Relaxed surfaces of NiZnSb (F-43m)

Miller indices refer to the conventional cell with roughly a = 5.8 Å. A slab's termination, or an adsorbate's site, needn't be the most stable one. Unless it was free, the lattice is the bulk crystal's, which may come from another functional.

A (110) slab (7 Ni, 7 Sb and 7 Zn atoms), relaxed in r2SCAN:
21
Lattice="4.1589 0 0 0 5.8816 0 0 0 26.7568" pbc="T T F"
Sb 0 2.919 7.008
Ni 2.079 4.332 7.282
Zn 0 5.731 7.335
Sb 2.079 0.041 9.224
Ni 0 1.527 9.21
Zn 2.079 2.928 9.229
Zn 0 0.032 11.301
Sb 0 2.983 11.305
Ni 2.079 4.446 11.299
Sb 2.079 0.033 13.378
Ni 0 1.512 13.378
Zn 2.079 2.981 13.378
Zn 0 0.032 15.456
Sb 0 2.983 15.452
Ni 2.079 4.446 15.458
Sb 2.079 0.041 17.532
Ni 0 1.527 17.547
Zn 2.079 2.928 17.528
Zn 0 5.731 19.422
Ni 2.079 4.332 19.474
Sb 0 2.919 19.749
